Relaxed point defects in GeTe (Pnma)

Each is one defect in a periodic cell, named by the atoms that it adds and removes. Nearby atoms may have rearranged, and its site needn't be the most stable one. Unless it was free, the lattice is the bulk crystal's, which may come from another functional.

Ga in place of one Ge atom (GaGe23Te24, charge +1), relaxed in r2SCAN+rVV10:
48
Lattice="0 -4.1399 -9.2706 0 -12.4198 0 -11.8155 0 -4.6353" pbc="T T T"
Ge -10.359 -11.35 -12.513
Ge -10.301 -7.2 -12.516
Ga -10.307 -15.581 -12.322
Te -10.34 -13.438 -10.567
Te -10.357 -9.318 -10.536
Te -10.269 -5.23 -10.511
Te -4.433 -13.451 -10.356
Te -4.417 -9.348 -10.305
Te -4.395 -5.235 -10.294
Ge -7.411 -13.407 -10.173
Ge -7.392 -9.271 -10.194
Ge -7.383 -5.146 -10.142
Ge -4.411 -11.464 -8.367
Ge -4.408 -7.319 -8.371
Ge -4.431 -3.199 -8.404
Te -7.403 -11.377 -8.237
Te -7.416 -7.249 -8.222
Te -7.345 -3.078 -8.227
Te -1.32 -15.535 -8.058
Te -1.481 -11.399 -7.998
Te -1.487 -7.274 -7.992
Ge -10.301 -11.335 -7.912
Ge -10.338 -7.242 -7.842
Ge -10.366 -3.07 -7.848
Ge -1.459 -13.515 -6.06
Ge -1.478 -9.359 -6.057
Te -10.334 -9.325 -5.972
Ge -1.452 -5.257 -6.048
Te -10.317 -5.178 -5.931
Te -10.334 -1.016 -5.891
Te -4.406 -13.471 -5.657
Te -4.434 -9.354 -5.654
Te -4.385 -5.158 -5.717
Ge -7.386 -13.433 -5.593
Ge -7.398 -5.144 -5.564
Ge -7.4 -9.26 -5.539
Ge -4.417 -11.432 -3.747
Ge -4.435 -7.301 -3.741
Ge -4.407 -3.16 -3.731
Te -7.534 -11.389 -3.63
Te -7.388 -7.216 -3.613
Te -7.387 -3.108 -3.617
Te -1.543 -11.421 -3.385
Te -1.45 -7.245 -3.415
Te -1.463 -3.127 -3.322
Ge -1.479 -9.383 -1.45
Ge -1.486 -5.258 -1.401
Ge -1.459 -1.07 -1.405

Ga in place of one Ge atom (GaGe23Te24, atomic moments summing to 0.7 μB), relaxed in r2SCAN+rVV10:
48
Lattice="0 -4.1399 -9.2706 0 -12.4198 0 -11.8155 0 -4.6353" pbc="T T T"
Ga -10.321 -15.501 -12.45
Ge -10.369 -11.351 -12.44
Ge -10.327 -7.186 -12.424
Te -10.305 -13.406 -10.48
Te -10.314 -9.288 -10.477
Te -4.405 -13.501 -10.402
Te -4.396 -9.357 -10.373
Te -10.291 -5.196 -10.449
Te -4.397 -5.236 -10.35
Ge -7.428 -13.416 -10.216
Ge -7.416 -9.269 -10.222
Ge -7.424 -5.137 -10.197
Ge -4.445 -11.495 -8.427
Ge -4.433 -7.339 -8.423
Ge -4.42 -3.197 -8.424
Te -7.369 -11.368 -8.286
Te -7.374 -7.243 -8.254
Te -7.353 -3.085 -8.272
Te -1.403 -15.545 -7.997
Te -1.451 -7.276 -7.958
Te -1.446 -11.406 -7.947
Ge -10.357 -11.348 -7.859
Ge -10.353 -7.2 -7.838
Ge -10.361 -3.05 -7.84
Ge -1.486 -13.549 -6.004
Ge -1.5 -9.378 -5.996
Ge -1.469 -5.234 -6.033
Te -10.322 -9.307 -5.875
Te -10.296 -5.144 -5.903
Te -10.309 -1.008 -5.869
Te -4.387 -5.196 -5.754
Te -4.391 -13.488 -5.731
Te -4.412 -9.36 -5.726
Ge -7.411 -13.426 -5.606
Ge -7.44 -9.275 -5.579
Ge -7.413 -5.145 -5.595
Ge -4.465 -11.455 -3.801
Ge -4.443 -7.32 -3.789
Ge -4.431 -3.185 -3.782
Te -7.416 -11.391 -3.652
Te -7.364 -3.098 -3.655
Te -7.356 -7.225 -3.649
Te -1.478 -11.411 -3.314
Te -1.436 -7.258 -3.337
Te -1.444 -3.122 -3.298
Ge -1.492 -9.38 -1.392
Ge -1.49 -5.255 -1.358
Ge -1.496 -1.091 -1.345

N in place of one Te atom (Ge24NTe23, charge -1), loosely relaxed in r2SCAN+rVV10:
48
Lattice="0 -4.1399 -9.2706 0 -12.4198 0 -11.8155 0 -4.6353" pbc="T T T"
Ge -10.499 -15.416 -12.524
Ge -10.387 -11.283 -12.472
Ge -10.36 -7.156 -12.474
Ge -7.422 -13.479 -10.888
Ge -7.371 -5.208 -10.758
Te -10.306 -13.38 -10.578
Ge -7.36 -9.462 -10.549
Te -10.32 -9.268 -10.477
Te -10.354 -5.118 -10.54
Te -4.481 -13.417 -10.329
Te -4.388 -9.278 -10.272
Te -4.46 -5.147 -10.253
Ge -4.463 -11.42 -8.382
Ge -4.461 -7.223 -8.354
Te -7.369 -11.48 -8.086
Te -7.373 -7.133 -8.088
Te -1.605 -15.51 -7.932
Te -1.479 -11.386 -7.947
Te -1.481 -7.263 -7.934
Ge -10.337 -7.117 -7.876
Ge -10.384 -11.317 -7.819
Ge -9.236 -3.062 -7.784
Ge -5.333 -3.101 -7.792
N -7.304 -3.157 -7.094
Ge -7.406 -9.366 -6.176
Ge -1.454 -13.49 -6.037
Ge -1.509 -9.347 -5.983
Ge -1.512 -5.194 -6.008
Ge -7.311 -4.869 -6.021
Te -10.342 -9.248 -5.888
Te -10.243 -5.085 -5.932
Ge -7.317 -1.437 -5.898
Te -10.284 -1.063 -5.902
Te -4.373 -13.477 -5.607
Te -4.435 -9.315 -5.581
Te -4.433 -5.145 -5.596
Te -7.42 -11.408 -3.552
Ge -4.535 -11.406 -3.645
Ge -4.244 -3.12 -3.57
Ge -4.478 -7.374 -3.538
Te -7.383 -7.26 -3.388
Te -1.346 -3.118 -3.361
Te -1.491 -11.406 -3.268
Te -1.477 -7.267 -3.344
Te -7.336 -3.135 -3.314
Ge -1.56 -9.349 -1.365
Ge -1.38 -5.173 -1.446
Ge -1.502 -1.119 -1.367

N in place of one Te atom (Ge24NTe23, charge +1), loosely relaxed in r2SCAN+rVV10:
48
Lattice="0 -4.1399 -9.2706 0 -12.4198 0 -11.8155 0 -4.6353" pbc="T T T"
Ge -10.503 -15.415 -12.364
Ge -10.444 -11.253 -12.437
Ge -10.308 -7.09 -12.294
Ge -7.444 -13.24 -10.82
Te -10.261 -13.311 -10.496
Te -4.453 -13.464 -10.41
Ge -7.454 -9.38 -10.427
Te -4.286 -9.295 -10.376
Te -10.225 -9.208 -10.443
Te -4.372 -5.227 -10.448
Te -10.264 -5.068 -10.337
Ge -7.337 -4.991 -9.85
Te -7.35 -11.462 -8.576
Ge -4.499 -11.44 -8.518
Ge -4.408 -7.303 -8.461
Te -7.285 -7.457 -8.326
Ge -5.131 -3.371 -8.27
N -6.976 -3.943 -8.239
Te -1.501 -15.481 -7.782
Te -1.441 -11.354 -7.834
Ge -10.42 -7.18 -7.768
Te -1.359 -7.217 -7.799
Ge -10.396 -2.987 -7.808
Ge -10.43 -11.296 -7.682
Ge -7.305 -4.991 -6.653
Ge -1.532 -13.446 -5.882
Ge -1.521 -9.35 -5.882
Ge -1.527 -5.192 -5.866
Te -10.131 -5.088 -5.933
Te -10.257 -0.934 -5.779
Ge -7.49 -13.425 -5.687
Te -4.356 -13.392 -5.737
Ge -7.484 -9.43 -5.694
Te -4.358 -9.275 -5.696
Te -10.298 -9.24 -5.747
Te -4.395 -5.179 -5.708
Te -7.324 -3.253 -4.058
Ge -4.518 -11.434 -3.785
Ge -4.563 -3.067 -3.819
Te -7.366 -11.5 -3.72
Te -7.339 -7.375 -3.746
Ge -4.505 -7.328 -3.704
Te -1.44 -11.364 -3.156
Te -1.417 -7.222 -3.194
Te -1.341 -3.056 -3.172
Ge -1.604 -9.33 -1.25
Ge -1.414 -5.185 -1.275
Ge -1.564 -1.029 -1.185

One interstitial H atom (Ge24HTe24, charge +1), loosely relaxed in r2SCAN+rVV10:
49
Lattice="0 -4.1399 -9.2706 0 -12.4198 0 -11.8155 0 -4.6353" pbc="T T T"
Ge -10.364 -15.405 -12.348
Ge -10.368 -11.284 -12.312
Ge -10.367 -7.139 -12.32
Te -4.315 -13.53 -10.559
Te -10.199 -13.333 -10.469
Te -4.333 -9.41 -10.548
Te -4.334 -5.25 -10.546
Ge -7.4 -13.394 -10.39
Ge -7.426 -9.274 -10.357
Te -10.222 -9.226 -10.366
Te -10.219 -5.085 -10.437
Ge -7.434 -5.112 -10.388
Ge -4.466 -11.515 -8.599
Ge -4.469 -7.368 -8.599
Ge -4.47 -3.203 -8.601
Te -7.267 -7.235 -8.46
Te -7.239 -3.087 -8.474
H -9.922 -2.918 -8.511
Te -7.265 -11.395 -8.446
Te -1.34 -15.534 -7.83
Te -1.353 -11.409 -7.812
Ge -10.384 -11.247 -7.752
Ge -10.378 -7.18 -7.778
Te -1.352 -7.243 -7.815
Ge -10.693 -3.024 -7.174
Te -4.313 -13.541 -5.922
Ge -1.513 -13.515 -5.897
Te -4.323 -9.397 -5.922
Ge -1.537 -9.394 -5.877
Te -4.313 -5.273 -5.928
Ge -1.512 -5.251 -5.881
Ge -7.392 -13.408 -5.76
Ge -7.417 -9.257 -5.762
Te -10.215 -9.214 -5.799
Ge -7.375 -5.11 -5.763
Te -10.184 -5.165 -5.724
Te -10.221 -0.887 -5.692
Ge -4.476 -11.503 -3.969
Ge -4.467 -7.378 -3.965
Ge -4.488 -3.25 -3.999
Te -7.271 -11.385 -3.845
Te -7.269 -7.233 -3.838
Te -7.256 -3.101 -3.815
Te -1.372 -11.395 -3.178
Te -1.361 -7.261 -3.192
Te -1.433 -3.123 -3.094
Ge -1.519 -9.389 -1.242
Ge -1.565 -5.31 -1.201
Ge -1.586 -1.041 -1.157

One interstitial H atom (Ge24HTe24, charge -1), relaxed in r2SCAN+rVV10:
49
Lattice="0 -4.1399 -9.2706 0 -12.4198 0 -11.8155 0 -4.6353" pbc="T T T"
Ge -10.403 -11.341 -12.358
Ge -10.417 -7.164 -12.37
Ge -10.403 -15.462 -12.345
Te -4.372 -9.347 -10.456
Te -4.395 -5.112 -10.509
Te -10.246 -13.417 -10.415
Te -10.286 -9.276 -10.438
Te -10.278 -5.131 -10.419
Ge -7.408 -13.468 -10.318
Ge -7.465 -9.335 -10.332
Ge -7.464 -5.161 -10.34
Te -4.313 -13.521 -10.066
Ge -4.512 -7.28 -8.601
Te -7.344 -7.266 -8.45
Te -7.345 -11.437 -8.374
Te -7.328 -3.168 -8.367
Ge -4.467 -11.487 -8.29
Ge -4.477 -3.304 -8.224
Te -1.417 -11.354 -7.866
Te -1.426 -7.188 -7.878
Te -1.41 -15.514 -7.839
Ge -10.455 -11.296 -7.731
Ge -10.47 -7.172 -7.709
Ge -10.408 -3.027 -7.728
Te -4.394 -9.26 -6.154
Ge -1.615 -9.311 -5.955
Te -4.384 -13.532 -5.936
Ge -1.602 -13.509 -5.881
Ge -1.608 -5.223 -5.873
Te -10.29 -9.275 -5.775
Te -4.367 -5.211 -5.808
Te -10.264 -5.122 -5.791
Te -10.281 -0.985 -5.791
Ge -7.47 -13.471 -5.739
Ge -7.509 -9.318 -5.732
Ge -7.435 -5.183 -5.702
Ge -4.571 -11.205 -4.033
Ge -4.496 -3.23 -3.903
Te -7.348 -11.403 -3.837
Te -7.337 -7.315 -3.755
Te -7.333 -3.147 -3.781
Ge -4.615 -7.865 -3.731
H -5.015 -9.495 -3.378
Te -1.479 -11.327 -3.213
Te -1.456 -7.238 -3.155
Te -1.422 -3.072 -3.224
Ge -1.629 -1.051 -1.289
Ge -1.573 -9.379 -1.182
Ge -1.591 -5.22 -1.235

One interstitial H atom (Ge24HTe24, atomic moments summing to 0.6 μB), relaxed in r2SCAN+rVV10:
49
Lattice="0 -4.1399 -9.2706 0 -12.4198 0 -11.8155 0 -4.6353" pbc="T T T"
Ge -10.398 -11.258 -12.364
Ge -10.425 -15.419 -12.337
Ge -10.452 -7.127 -12.346
Te -4.371 -13.531 -10.526
Te -4.374 -9.387 -10.549
Te -4.374 -5.246 -10.546
Ge -7.499 -5.125 -10.455
Te -10.274 -13.355 -10.392
Ge -7.488 -13.284 -10.391
Te -10.283 -9.199 -10.402
Ge -7.493 -9.218 -10.357
Te -10.293 -5.083 -10.413
Te -7.344 -3.045 -8.655
Ge -4.499 -11.497 -8.571
Ge -4.529 -7.366 -8.592
Ge -4.537 -3.23 -8.599
Te -7.33 -7.208 -8.453
Te -7.323 -11.334 -8.395
Te -1.394 -11.388 -7.854
Te -1.42 -15.533 -7.846
Te -1.437 -7.256 -7.835
Ge -10.411 -11.256 -7.71
Ge -10.394 -7.14 -7.703
Ge -10.403 -2.961 -7.74
H -7.271 -4.363 -6.774
Te -4.365 -13.541 -5.902
Ge -1.562 -13.527 -5.911
Te -4.362 -9.406 -5.898
Ge -1.568 -9.397 -5.896
Te -4.414 -5.295 -5.854
Ge -1.612 -5.252 -5.895
Ge -7.491 -13.42 -5.781
Te -10.274 -9.208 -5.753
Te -10.288 -0.922 -5.78
Ge -7.476 -9.297 -5.726
Te -10.267 -5.071 -5.75
Ge -7.575 -5.153 -5.406
Ge -4.512 -11.526 -3.948
Ge -4.475 -7.443 -3.892
Ge -4.512 -3.254 -3.939
Te -7.34 -11.438 -3.838
Te -7.348 -3.052 -3.74
Te -7.264 -7.484 -3.612
Te -1.409 -11.395 -3.206
Te -1.394 -7.26 -3.208
Te -1.413 -3.113 -3.217
Ge -1.56 -9.392 -1.261
Ge -1.587 -5.255 -1.27
Ge -1.58 -1.115 -1.265

F in place of one Te atom (FGe24Te23, charge +1), relaxed in r2SCAN+rVV10:
48
Lattice="0 -4.1399 -9.2706 0 -12.4198 0 -11.8155 0 -4.6353" pbc="T T T"
Ge -10.321 -15.418 -12.486
Ge -10.399 -11.301 -12.379
Ge -10.412 -7.158 -12.422
Ge -7.422 -5.329 -10.618
Te -10.275 -13.45 -10.498
Te -10.244 -5.096 -10.511
Te -10.288 -9.275 -10.413
Ge -7.415 -13.605 -10.311
Te -4.391 -13.476 -10.324
Ge -7.476 -9.361 -10.333
Te -4.357 -9.318 -10.329
Te -4.346 -5.165 -10.329
F -7.399 -15.145 -9.296
Ge -4.501 -11.462 -8.381
Ge -4.487 -7.294 -8.407
Te -7.354 -7.234 -8.449
Ge -4.367 -3.118 -8.355
Te -7.35 -11.512 -8.297
Te -1.557 -15.511 -7.89
Te -1.435 -11.373 -7.834
Ge -10.406 -11.314 -7.772
Ge -10.408 -7.164 -7.766
Te -1.441 -7.24 -7.825
Ge -10.313 -3.091 -7.727
Ge -1.515 -13.495 -5.869
Ge -1.545 -9.367 -5.892
Ge -1.523 -5.221 -5.899
Te -10.313 -9.268 -5.838
Ge -7.452 -9.286 -5.823
Te -10.255 -5.158 -5.768
Te -10.274 -1.012 -5.769
Te -4.367 -13.462 -5.677
Ge -7.461 -13.401 -5.704
Te -4.383 -9.333 -5.716
Te -4.381 -5.197 -5.68
Ge -7.446 -5.214 -5.569
Te -7.378 -11.388 -3.8
Ge -4.445 -11.447 -3.767
Te -7.373 -7.264 -3.8
Ge -4.488 -7.307 -3.774
Ge -4.436 -3.182 -3.727
Te -7.305 -3.114 -3.553
Te -1.444 -11.383 -3.215
Te -1.457 -7.221 -3.201
Te -1.305 -3.134 -3.184
Ge -1.527 -9.347 -1.283
Ge -1.518 -1.097 -1.256
Ge -1.532 -5.257 -1.201

F in place of one Te atom (FGe24Te23, charge -1), relaxed in r2SCAN+rVV10:
48
Lattice="0 -4.1399 -9.2706 0 -12.4198 0 -11.8155 0 -4.6353" pbc="T T T"
Ge -10.291 -15.357 -12.424
Ge -10.323 -11.272 -12.375
Ge -10.321 -7.097 -12.367
Ge -7.37 -13.461 -10.925
Te -10.254 -13.385 -10.488
Ge -7.409 -5.022 -10.499
Te -10.304 -9.26 -10.387
Te -10.303 -5.089 -10.448
Te -4.443 -13.47 -10.285
Te -4.356 -9.303 -10.329
Te -4.356 -5.153 -10.276
Ge -7.434 -9.367 -10.202
F -7.395 -3.62 -9.292
Ge -4.471 -7.305 -8.368
Ge -4.501 -11.443 -8.342
Ge -4.467 -3.13 -8.317
Te -7.36 -11.395 -8.209
Te -7.346 -7.299 -8.202
Te -1.647 -15.51 -7.876
Te -1.432 -11.369 -7.902
Te -1.441 -7.221 -7.866
Ge -10.337 -7.109 -7.818
Ge -10.345 -11.288 -7.74
Ge -9.913 -2.975 -7.514
Ge -7.592 -4.307 -6.222
Ge -7.394 -9.305 -5.973
Ge -1.511 -9.349 -5.963
Ge -7.627 -1.577 -5.996
Ge -1.535 -13.458 -5.912
Ge -1.625 -5.199 -5.909
Te -10.329 -9.247 -5.805
Te -10.224 -5.136 -5.769
Te -4.396 -9.325 -5.673
Te -10.307 -0.954 -5.651
Te -4.401 -13.433 -5.65
Te -4.465 -5.193 -5.615
Ge -4.444 -11.435 -3.735
Ge -4.526 -7.311 -3.703
Te -7.352 -3.197 -3.705
Ge -4.369 -3.169 -3.698
Te -7.403 -11.415 -3.557
Te -7.362 -7.354 -3.534
Te -1.448 -11.383 -3.271
Te -1.446 -7.228 -3.252
Te -1.361 -3.109 -3.316
Ge -1.53 -1.126 -1.362
Ge -1.53 -9.329 -1.332
Ge -1.489 -5.178 -1.341

F in place of one Te atom (FGe24Te23, charge -3), loosely relaxed in r2SCAN+rVV10:
48
Lattice="0 -4.1399 -9.2706 0 -12.4198 0 -11.8155 0 -4.6353" pbc="T T T"
Ge -10.226 -11.183 -12.679
Ge -10.343 -7.137 -12.616
Ge -10.432 -15.413 -12.493
Te -10.287 -9.219 -10.656
Ge -7.379 -9.195 -10.652
Te -10.294 -5.107 -10.655
Te -10.153 -13.478 -10.486
Te -4.424 -5.047 -10.502
Te -4.492 -13.321 -10.438
Te -4.365 -9.226 -10.375
Ge -7.495 -4.846 -10.364
Ge -4.784 -15.357 -8.588
Te -7.394 -7.105 -8.551
Ge -4.56 -7.116 -8.484
Ge -7.382 -2.892 -8.535
Ge -4.478 -11.339 -8.404
Te -7.367 -11.37 -8.226
Ge -9.998 -2.808 -8.209
Te -1.469 -7.174 -7.953
Te -1.519 -15.49 -7.902
Te -1.413 -11.346 -7.948
Ge -10.453 -11.233 -7.931
Ge -10.37 -7.157 -7.83
F -7.138 -4.146 -7.144
Ge -7.389 -13.446 -6.27
Te -10.283 -0.947 -6.079
Ge -1.353 -13.479 -5.972
Ge -7.442 -9.435 -6.042
Ge -1.529 -9.298 -6.035
Te -10.3 -9.247 -5.953
Ge -1.571 -5.196 -5.945
Te -4.399 -9.235 -5.775
Te -10.21 -5.187 -5.824
Te -4.336 -13.424 -5.732
Te -4.43 -5.149 -5.675
Ge -7.372 -5.444 -5.317
Te -7.405 -11.454 -4.03
Ge -4.607 -11.386 -3.858
Ge -4.531 -7.222 -3.75
Ge -4.379 -3.07 -3.716
Te -7.351 -3.226 -3.617
Te -1.503 -11.306 -3.286
Te -7.329 -7.462 -3.338
Te -1.464 -7.196 -3.266
Te -1.417 -3.05 -3.333
Ge -1.429 -5.134 -1.359
Ge -1.543 -1.023 -1.393
Ge -1.674 -9.296 -1.274

F in place of one Te atom (FGe24Te23, charge -2, atomic moments summing to 0.6 μB), loosely relaxed in r2SCAN+rVV10:
48
Lattice="0 -4.1399 -9.2706 0 -12.4198 0 -11.8155 0 -4.6353" pbc="T T T"
Ge -10.439 -15.482 -12.407
Ge -10.324 -11.345 -12.432
Ge -10.387 -7.178 -12.393
Ge -7.378 -13.435 -11.105
Ge -7.414 -5.341 -10.836
Ge -7.352 -9.333 -10.573
Te -10.192 -13.448 -10.515
Te -10.269 -5.158 -10.476
Te -10.276 -9.36 -10.447
Te -4.478 -13.469 -10.212
Te -4.339 -9.332 -10.178
Te -4.419 -5.175 -10.057
F -7.463 -15.242 -9.45
Ge -4.469 -11.464 -8.279
Te -7.378 -7.375 -8.33
Ge -4.531 -7.357 -8.25
Te -7.374 -11.613 -8.118
Ge -4.723 -3.316 -7.947
Te -1.508 -15.505 -7.766
Ge -10.41 -11.365 -7.805
Te -1.447 -11.378 -7.817
Ge -10.368 -7.173 -7.774
Te -1.479 -7.218 -7.742
Ge -7.359 -3.42 -7.674
Ge -10.011 -3.141 -7.62
Ge -7.42 -9.426 -6.174
Ge -7.409 -13.647 -6.124
Ge -1.462 -13.469 -5.856
Te -10.3 -9.335 -5.881
Ge -1.507 -9.333 -5.867
Te -10.161 -5.236 -5.785
Ge -1.622 -5.177 -5.774
Te -10.276 -1.087 -5.756
Te -4.462 -5.114 -5.567
Te -4.348 -13.466 -5.502
Te -4.39 -9.335 -5.539
Te -7.375 -11.471 -3.678
Te -7.388 -7.265 -3.7
Ge -4.518 -11.425 -3.596
Ge -4.361 -3.155 -3.559
Ge -4.576 -7.357 -3.545
Te -7.353 -3.244 -3.426
Te -1.464 -7.251 -3.18
Te -1.373 -3.094 -3.19
Te -1.495 -11.393 -3.115
Ge -1.302 -5.21 -1.261
Ge -1.604 -9.348 -1.189
Ge -1.532 -1.088 -1.212

F in place of one Te atom (FGe24Te23, atomic moments summing to 0.6 μB), loosely relaxed in r2SCAN+rVV10:
48
Lattice="0 -4.1399 -9.2706 0 -12.4198 0 -11.8155 0 -4.6353" pbc="T T T"
Ge -10.314 -15.335 -12.521
Ge -10.334 -11.255 -12.416
Ge -10.382 -7.118 -12.361
Ge -7.353 -13.511 -10.937
Te -10.247 -13.385 -10.539
Te -10.334 -5.096 -10.454
Te -10.267 -9.286 -10.395
Ge -7.444 -4.987 -10.447
Te -4.415 -13.467 -10.268
Ge -7.435 -9.465 -10.281
Te -4.326 -9.33 -10.318
Te -4.365 -5.17 -10.262
F -7.496 -3.588 -9.245
Ge -4.482 -7.333 -8.359
Ge -4.483 -11.437 -8.328
Te -7.341 -7.347 -8.268
Ge -4.426 -3.132 -8.308
Te -7.346 -11.505 -8.194
Te -1.62 -15.501 -7.874
Te -1.42 -11.351 -7.88
Ge -10.323 -7.053 -7.883
Ge -10.36 -11.282 -7.76
Te -1.433 -7.213 -7.823
Ge -10.335 -2.959 -7.733
Ge -7.443 -4.171 -6.181
Ge -7.385 -9.365 -6.084
Ge -1.518 -13.443 -5.91
Ge -1.516 -9.356 -5.915
Ge -1.61 -5.176 -5.905
Te -10.128 -5.06 -5.871
Te -10.302 -9.252 -5.838
Ge -7.51 -1.428 -5.844
Te -4.371 -9.342 -5.663
Te -10.276 -0.982 -5.715
Te -4.394 -13.439 -5.638
Te -4.488 -5.199 -5.645
Ge -4.455 -11.454 -3.699
Ge -4.522 -7.315 -3.694
Ge -4.486 -3.187 -3.719
Te -7.398 -11.479 -3.592
Te -7.314 -3.25 -3.597
Te -7.349 -7.392 -3.525
Te -1.446 -11.364 -3.223
Te -1.432 -7.197 -3.213
Te -1.352 -3.086 -3.22
Ge -1.504 -9.297 -1.306
Ge -1.477 -5.208 -1.256
Ge -1.527 -1.067 -1.285

F in place of one Te atom (FGe24Te23, charge +1), loosely relaxed in HSE06:
48
Lattice="0 -4.1399 -9.2706 0 -12.4198 0 -11.8155 0 -4.6353" pbc="T T T"
Ge -10.318 -15.43 -12.453
Ge -10.405 -11.289 -12.385
Ge -10.436 -7.174 -12.378
Ge -7.435 -5.373 -10.623
Te -10.267 -13.42 -10.511
Te -10.24 -5.102 -10.501
Te -10.269 -9.272 -10.419
Te -4.348 -9.333 -10.368
Ge -7.416 -13.56 -10.329
Te -4.363 -13.483 -10.348
Ge -7.466 -9.365 -10.326
Te -4.345 -5.162 -10.339
F -7.389 -15.087 -9.289
Ge -4.497 -7.31 -8.453
Te -7.345 -7.237 -8.468
Ge -4.496 -11.461 -8.412
Ge -4.354 -3.115 -8.379
Te -7.339 -11.509 -8.318
Te -1.543 -15.52 -7.862
Te -1.426 -11.382 -7.819
Te -1.437 -7.247 -7.804
Ge -10.398 -11.342 -7.731
Ge -10.412 -7.165 -7.735
Ge -10.368 -3.056 -7.697
Ge -1.532 -13.479 -5.887
Ge -1.539 -9.374 -5.874
Ge -1.538 -5.222 -5.878
Te -10.282 -9.263 -5.829
Ge -7.457 -9.284 -5.813
Te -10.247 -5.145 -5.761
Te -10.282 -0.997 -5.754
Te -4.369 -13.461 -5.69
Ge -7.471 -13.401 -5.693
Te -4.356 -9.337 -5.726
Te -4.378 -5.197 -5.71
Ge -7.456 -5.222 -5.569
Te -7.375 -11.366 -3.84
Ge -4.451 -11.44 -3.783
Te -7.36 -7.26 -3.816
Ge -4.49 -7.313 -3.806
Ge -4.464 -3.197 -3.767
Te -7.314 -3.115 -3.569
Te -1.432 -11.407 -3.18
Te -1.433 -7.243 -3.181
Te -1.338 -3.143 -3.141
Ge -1.531 -9.361 -1.269
Ge -1.531 -5.257 -1.209
Ge -1.553 -1.089 -1.222

F in place of one Te atom (FGe24Te23, atomic moments summing to 0.5 μB), loosely relaxed in HSE06:
48
Lattice="0 -4.1399 -9.2706 0 -12.4198 0 -11.8155 0 -4.6353" pbc="T T T"
Ge -10.281 -15.343 -12.51
Ge -10.337 -11.244 -12.415
Ge -10.401 -7.129 -12.342
Ge -7.352 -13.476 -10.956
Te -10.24 -13.37 -10.563
Te -10.317 -5.094 -10.452
Ge -7.444 -4.992 -10.472
Te -10.266 -9.282 -10.401
Te -4.397 -13.476 -10.275
Ge -7.441 -9.465 -10.277
Te -4.328 -9.33 -10.322
Te -4.36 -5.181 -10.272
F -7.444 -3.602 -9.263
Ge -4.501 -7.332 -8.378
Ge -4.494 -11.449 -8.344
Te -7.329 -7.378 -8.266
Ge -4.374 -3.14 -8.328
Te -7.346 -11.49 -8.228
Te -1.582 -15.507 -7.861
Te -1.423 -11.355 -7.865
Ge -10.321 -7.05 -7.855
Te -1.435 -7.221 -7.811
Ge -10.362 -11.297 -7.738
Ge -10.382 -2.956 -7.718
Ge -7.469 -4.139 -6.15
Ge -7.382 -9.361 -6.1
Ge -1.527 -13.451 -5.916
Ge -1.536 -9.36 -5.912
Ge -1.615 -5.185 -5.9
Te -10.139 -5.036 -5.868
Te -10.278 -9.25 -5.837
Ge -7.524 -1.37 -5.79
Te -4.375 -9.344 -5.651
Te -10.285 -0.982 -5.722
Te -4.395 -13.448 -5.647
Te -4.476 -5.211 -5.647
Ge -4.452 -11.46 -3.719
Ge -4.523 -7.317 -3.704
Ge -4.501 -3.197 -3.733
Te -7.382 -11.471 -3.596
Te -7.326 -3.228 -3.585
Te -7.34 -7.391 -3.546
Te -1.447 -11.373 -3.217
Te -1.424 -7.206 -3.202
Te -1.376 -3.091 -3.199
Ge -1.505 -9.308 -1.316
Ge -1.499 -5.211 -1.256
Ge -1.553 -1.068 -1.273

F in place of one Te atom (FGe24Te23, charge -1), relaxed in HSE06:
48
Lattice="0 -4.1399 -9.2706 0 -12.4198 0 -11.8155 0 -4.6353" pbc="T T T"
Ge -10.259 -15.347 -12.439
Ge -10.329 -11.272 -12.377
Ge -10.337 -7.098 -12.351
Ge -7.36 -13.46 -10.953
Te -10.247 -13.371 -10.516
Te -10.29 -5.071 -10.455
Ge -7.419 -5.007 -10.518
Te -10.292 -9.257 -10.396
Te -4.418 -13.476 -10.282
Te -4.372 -9.318 -10.331
Te -4.354 -5.184 -10.275
Ge -7.444 -9.384 -10.22
F -7.367 -3.623 -9.297
Ge -4.474 -7.327 -8.375
Te -7.368 -11.406 -8.257
Ge -4.509 -11.441 -8.341
Ge -4.392 -3.149 -8.337
Te -7.343 -7.323 -8.245
Te -1.604 -15.508 -7.876
Te -1.435 -11.361 -7.869
Te -1.444 -7.224 -7.841
Ge -10.34 -7.088 -7.811
Ge -10.348 -11.285 -7.731
Ge -9.926 -2.965 -7.466
Ge -7.61 -4.287 -6.186
Ge -7.386 -9.308 -6.028
Ge -1.553 -13.462 -5.912
Ge -1.521 -9.349 -5.944
Ge -1.629 -5.199 -5.909
Ge -7.653 -1.538 -5.94
Te -10.304 -9.226 -5.828
Te -10.224 -5.124 -5.757
Te -4.391 -9.339 -5.661
Te -4.406 -13.446 -5.647
Te -4.459 -5.192 -5.624
Te -10.32 -0.956 -5.633
Ge -4.448 -11.452 -3.726
Ge -4.533 -7.31 -3.713
Te -7.366 -3.193 -3.705
Ge -4.383 -3.178 -3.701
Te -7.384 -11.41 -3.576
Te -7.36 -7.373 -3.579
Te -1.394 -3.106 -3.294
Te -1.451 -11.375 -3.24
Te -1.446 -7.212 -3.227
Ge -1.551 -1.139 -1.356
Ge -1.526 -9.322 -1.328
Ge -1.517 -5.17 -1.325
